Relaxed point defects in BiV3O9 (C2221)

Each is one defect in a periodic cell, named by the atoms that it adds and removes. Nearby atoms may have rearranged, and its site needn't be the most stable one. Unless it was free, the lattice is the bulk crystal's, which may come from another functional.

N in place of one O atom (Bi6NO53V18, charge -1), relaxed in r2SCAN:
78
Lattice="-4.4984 -5.8893 7.5213 -4.4984 5.8893 7.5213 -8.9968 0 -7.5213" pbc="T T T"
O -7.767 -0.281 -5.145
V -6.7 -0.076 -3.779
Bi -9.877 0.005 -3.748
N -7.691 0.257 -2.456
O -10.34 0.268 -1.286
O -12.394 -1.349 -0.57
V -9.273 -3.804 -0.262
O -9.177 -2.159 -0.271
O -6.251 -1.503 -0.292
Bi -7.928 0.031 -0.22
O -10.783 4.407 -0.242
V -11.33 -0.058 0.038
V -2.339 0.049 -0.034
O -9.142 2.191 0.117
V -4.754 -2.06 0.239
O -6.274 1.54 0.201
V -9.271 3.828 0.234
O -10.767 -4.375 0.273
O -12.369 1.275 0.583
O -3.391 1.347 0.588
O -1.347 -0.295 1.271
O -10.408 -0.38 1.411
O -13.519 -1.461 1.886
O -4.491 -1.477 1.875
O -9.011 4.358 1.888
O -7.65 -0.314 2.56
O -10.102 -4.637 3.198
O -14.607 1.296 3.177
O -5.596 1.335 3.197
O -7.225 -4.386 3.464
O -13.381 -3.702 3.545
V -13.242 -2.058 3.524
V -4.204 -2.066 3.521
O -11.716 1.475 3.486
O -2.699 1.524 3.515
V -8.722 3.781 3.533
O -4.351 -3.714 3.555
O -8.813 2.129 3.57
Bi -9.998 -0.038 3.735
V -15.678 -0.006 3.758
V -6.644 0.037 3.835
O -8.91 -2.202 3.945
O -13.328 3.694 3.932
V -8.741 -3.846 3.983
O -11.739 -1.499 4.035
O -2.699 -1.523 4.014
V -13.216 2.046 3.987
V -4.197 2.09 4.004
O -4.323 3.74 3.981
O -7.226 4.387 4.03
O -10.113 4.5 4.345
O -14.617 -1.311 4.359
O -5.576 -1.286 4.355
O -7.613 0.327 5.202
O -8.942 -4.414 5.64
O -13.498 1.471 5.63
O -4.479 1.493 5.65
O -5.879 -5.53 6.129
O -10.344 0.329 6.189
O -7.873 4.601 6.94
O -12.395 -1.263 6.953
V -9.255 -3.787 7.251
O -9.147 -2.142 7.272
O -6.285 -1.514 7.256
V -4.747 2.06 7.286
O -4.607 3.702 7.351
V -11.325 0.035 7.525
Bi -7.953 0.024 7.507
Bi -16.963 -0.005 7.602
O -9.123 2.183 7.716
O -4.681 -3.729 7.773
V -4.79 -2.084 7.779
O -6.258 1.5 7.79
O -12.365 1.367 8.083
O -10.365 -0.297 8.868
O -7.644 -0.315 9.933
Bi -10.047 0.019 11.292
O -7.651 0.326 12.605

N in place of one O atom (Bi6NO53V18, charge +1), loosely relaxed in r2SCAN:
78
Lattice="-4.4984 -5.8893 7.5213 -4.4984 5.8893 7.5213 -8.9968 0 -7.5213" pbc="T T T"
O -7.705 0.15 -5.288
V -6.678 0.431 -3.988
Bi -10.203 -0.118 -3.888
O -8.634 2.126 -2.907
N -7.625 1.263 -2.752
O -10.346 0.166 -1.347
O -10.757 4.273 -0.427
V -9.21 -3.794 -0.204
O -6.316 -1.657 -0.222
O -12.26 -1.419 -0.195
V -2.365 -0.278 -0.053
O -10.729 -4.474 0.062
O -9.165 -2.182 0.104
V -11.231 -0.006 0.07
Bi -7.952 0 0.149
O -9.135 2.092 0.188
V -13.666 -2.334 0.338
V -4.834 -2.25 0.286
O -3.374 1.098 0.344
O -6.234 1.461 0.3
V -9.325 3.733 0.269
O -12.346 1.287 0.557
O -1.481 -0.484 1.387
O -10.182 -0.14 1.387
O -4.531 -1.559 1.898
O -9.333 4.246 1.949
O -13.398 -2.586 2.086
O -7.649 -0.213 2.365
O -9.924 -4.327 2.875
O -5.517 1.165 3.182
O -14.63 1.437 3.212
O -11.745 1.577 3.398
O -2.673 1.636 3.383
O -7.133 -4.177 3.548
V -4.28 -2.143 3.528
V -6.643 -0.066 3.738
V -15.665 0.095 3.684
O -13.296 3.881 3.706
V -9.021 4.003 3.666
V -13.163 -2.185 3.759
Bi -9.968 0.198 3.846
O -4.489 3.719 3.841
V -8.682 -3.627 3.929
O -11.748 -1.364 3.926
V -4.202 2.097 3.942
V -13.192 2.234 3.927
O -8.797 -1.975 3.996
O -9.104 2.392 4.048
O -7.491 4.652 3.97
O -2.781 -1.522 4.077
O -14.554 -1.22 4.175
O -5.688 -1.442 4.352
O -10.363 4.936 4.355
O -7.581 0.379 5.045
O -9.169 -4.297 5.491
O -4.385 1.533 5.594
O -13.332 1.823 5.614
O -10.351 0.194 6.156
O -7.942 4.312 6.918
O -12.393 -1.369 7.068
V -9.256 -3.889 7.202
O -4.623 -3.834 7.177
V -4.735 2.029 7.251
O -9.011 -2.272 7.401
Bi -16.922 -0.036 7.363
O -4.647 3.664 7.374
V -11.297 -0.063 7.542
O -6.102 -1.51 7.55
Bi -7.876 -0.075 7.574
O -6.25 1.447 7.728
O -9.246 1.988 7.859
O -12.34 1.246 8.087
O -10.347 -0.41 8.89
O -7.624 -0.258 9.868
O -8.794 2.11 11.06
Bi -10.155 -0.007 11.242
O -7.626 0.271 12.57
O -10.355 0 13.673

N in place of one O atom (Bi6NO53V18, charge +3), loosely relaxed in r2SCAN:
78
Lattice="-4.4984 -5.8893 7.5213 -4.4984 5.8893 7.5213 -8.9968 0 -7.5213" pbc="T T T"
Bi -10.472 -0.213 -3.865
V -6.281 0.786 -3.283
O -8.06 0.341 -3.126
O -5.465 -0.693 -2.878
N -7.827 1.371 -2.193
O -9.016 -2.763 -1.568
O -10.428 0.029 -1.509
O -10.688 4.15 -0.502
V -2.375 -0.27 -0.332
V -9.155 -3.717 -0.084
O -6.383 -1.768 -0.077
O -12.099 -1.734 -0.095
V -11.25 -0.184 -0.059
O -5.991 1.399 0.076
Bi -7.859 0.155 0.24
V -13.612 -2.536 0.344
O -12.426 1.058 0.334
V -9.299 3.724 0.323
O -9.083 2.079 0.388
O -13.411 3.67 0.474
O -1.822 -0.272 1.239
O -10.134 -0.225 1.202
O -9.111 -2.764 1.362
O -4.466 -1.993 1.89
O -9.453 4.343 1.981
O -13.455 -2.962 2.122
O -7.664 0.289 2.413
O -10.481 -4.448 2.736
O -4.689 3.518 3.084
O -7.557 -4.059 3.2
V -8.906 -3.18 3.178
O -13.317 3.916 3.321
O -11.531 -1.513 3.476
O -5.291 0.701 3.457
V -4.395 -2.387 3.586
V -13.021 -2.204 3.611
O -2.694 1.685 3.618
Bi -10.072 0.35 3.707
V -8.948 4.07 3.651
O -8.549 -1.62 3.763
V -6.774 -0.255 3.81
V -15.596 0.112 3.758
O -7.337 4.473 3.803
O -14.22 -0.984 3.947
O -14.861 1.685 3.851
V -4.303 2.084 3.882
O -12.026 1.553 3.986
O -9.221 2.499 4.082
O -5.92 -1.767 4.241
O -3.009 -1.599 4.211
V -13.347 2.555 4.253
O -13.022 -3.404 4.945
O -9.69 -3.769 4.973
O -7.435 0.413 5.176
O -4.58 2.358 5.59
O -10.209 -0.122 5.924
O -5.569 5.414 6.098
V -9.219 -3.753 6.755
O -8.056 4.372 6.834
O -7.701 -4.628 6.878
O -4.658 -3.984 7.072
O -12.291 -1.498 7.142
O -8.946 -2.213 7.224
Bi -16.971 -0.241 7.178
V -11.139 -0.192 7.333
O -14.973 1.191 7.324
V -4.704 2.177 7.337
Bi -7.746 -0.038 7.493
O -12.211 1.189 7.49
O -9.232 1.872 7.483
O -5.931 -1.551 7.556
V -9.353 3.515 7.729
O -6.211 1.577 7.786
O -10.214 -0.333 8.745
O -7.451 -0.148 9.867
Bi -9.916 -0.339 11.039
O -8.808 1.868 11.299
O -7.681 -0.317 12.53

N in place of one O atom (Bi6NO53V18, atomic moments summing to 0.7 μB), loosely relaxed in r2SCAN:
78
Lattice="-4.4984 -5.8893 7.5213 -4.4984 5.8893 7.5213 -8.9968 0 -7.5213" pbc="T T T"
O -7.697 -0.209 -5.217
V -6.702 0.094 -3.878
Bi -10.056 -0.058 -3.719
N -7.712 0.346 -2.436
O -10.388 0.263 -1.328
O -12.363 -1.402 -0.501
V -9.271 -3.788 -0.28
O -9.184 -2.145 -0.254
O -6.27 -1.485 -0.327
O -10.744 4.397 -0.286
Bi -7.941 0.069 -0.085
V -11.326 -0.066 0.039
V -2.318 0.003 -0.038
O -9.123 2.17 0.109
O -10.777 -4.376 0.208
V -4.788 -2.064 0.236
O -6.252 1.528 0.238
V -9.247 3.816 0.211
O -3.356 1.337 0.529
O -12.404 1.224 0.601
O -1.375 -0.339 1.301
O -10.357 -0.325 1.393
O -4.553 -1.487 1.886
O -8.994 4.35 1.87
O -13.425 -1.757 1.968
O -7.668 -0.239 2.513
O -10.115 -4.489 3.12
O -14.574 1.233 3.156
O -5.579 1.315 3.205
O -7.219 -4.361 3.47
V -4.269 -2.085 3.518
O -11.698 1.507 3.464
O -2.686 1.545 3.516
V -8.778 3.851 3.537
O -4.392 -3.73 3.555
V -13.169 -2.16 3.652
V -15.645 -0.059 3.735
O -8.885 2.208 3.662
Bi -9.985 0.035 3.758
V -6.655 0.034 3.814
O -13.367 3.703 3.842
O -13.194 -3.824 3.893
V -8.721 -3.78 3.973
O -8.834 -2.137 3.966
O -2.763 -1.524 4.043
V -13.21 2.058 3.952
V -4.201 2.088 4.023
O -4.352 3.73 3.997
O -7.294 4.447 4.048
O -11.718 -1.467 4.103
O -10.211 4.661 4.256
O -14.595 -1.37 4.35
O -5.635 -1.327 4.357
O -7.621 0.348 5.166
O -8.994 -4.386 5.603
O -13.474 1.523 5.603
O -4.481 1.475 5.655
O -5.842 -5.639 6.117
O -10.342 0.337 6.172
O -12.369 -1.278 6.948
O -7.897 4.588 6.952
V -9.244 -3.794 7.243
O -9.127 -2.15 7.281
V -4.758 2.044 7.296
O -6.236 -1.482 7.36
O -4.578 3.68 7.365
Bi -16.946 -0.01 7.483
V -11.315 0.043 7.512
Bi -7.944 0.015 7.538
O -4.718 -3.802 7.645
O -9.156 2.182 7.711
V -4.763 -2.161 7.811
O -6.284 1.529 7.794
O -12.373 1.358 8.066
O -10.346 -0.281 8.854
O -7.623 -0.352 9.914
Bi -10.049 0.022 11.284
O -7.62 0.309 12.575

N in place of one O atom (Bi6NO53V18, charge +2, atomic moments summing to 0.7 μB), loosely relaxed in r2SCAN:
78
Lattice="-4.4984 -5.8893 7.5213 -4.4984 5.8893 7.5213 -8.9968 0 -7.5213" pbc="T T T"
O -7.516 0.332 -5.227
V -6.49 0.711 -4.01
Bi -10.221 -0.117 -3.889
O -5.841 -0.747 -3.166
N -7.603 1.589 -2.857
O -10.41 0.163 -1.289
V -9.204 -3.57 -0.288
O -10.82 4.283 -0.294
O -10.625 -4.482 -0.25
V -2.339 -0.272 -0.036
O -6.276 -1.627 0.085
O -12.413 -1.135 0.051
V -11.295 0.233 0.122
O -6.306 1.455 0.169
O -9.198 2.103 0.187
Bi -7.989 -0.092 0.341
O -3.494 1.011 0.327
V -9.35 3.733 0.313
O -12.326 1.642 0.445
O -9.17 -2.237 0.686
O -1.429 -0.259 1.422
O -10.255 0.063 1.448
O -4.314 -2.046 2.017
O -9.271 4.187 2.026
O -13.635 -2.683 2.088
O -7.738 0.023 2.487
O -9.703 -4.199 2.779
O -13.318 3.886 3.03
O -5.337 0.475 3.241
O -4.883 3.305 3.272
O -2.715 1.517 3.434
O -6.976 -4.403 3.524
O -14.736 1.579 3.512
V -13.249 -2.017 3.641
O -11.762 -1.313 3.643
O -11.883 1.551 3.633
V -4.106 -2.454 3.683
V -6.74 -0.508 3.836
Bi -10.081 0.339 3.793
V -4.354 1.814 3.795
V -9.09 4.025 3.754
V -8.396 -3.632 3.88
O -8.163 -1.968 3.905
V -13.276 2.483 3.903
O -14.47 -0.949 4.108
O -7.524 4.535 4.118
O -2.726 -1.578 4.174
O -9.314 2.448 4.242
O -5.595 -1.873 4.385
O -13.078 -3.506 4.816
O -7.336 0.234 5.183
O -9.125 -4.17 5.388
O -4.573 1.726 5.529
O -13.43 2.962 5.591
O -10.231 -0.081 6.114
O -5.921 -5.739 6.163
O -4.399 -3.685 7.019
O -12.439 -1.396 7.045
O -7.912 4.276 6.998
V -9.299 -3.904 7.16
V -4.835 2.197 7.203
Bi -16.93 -0.011 7.339
O -4.944 3.848 7.285
O -6.187 -1.615 7.413
V -11.288 -0.121 7.44
O -9.034 -2.311 7.478
Bi -7.862 -0.127 7.515
O -12.279 1.312 7.582
O -9.297 1.897 7.629
V -4.709 -2.289 7.835
O -6.222 1.426 7.782
V -9.277 3.532 7.856
O -10.478 -0.38 8.9
O -7.594 -0.336 9.889
Bi -10.124 -0.4 11.187
V -6.91 0.267 11.28
O -8.36 1.764 11.326
O -7.778 -0.31 12.63
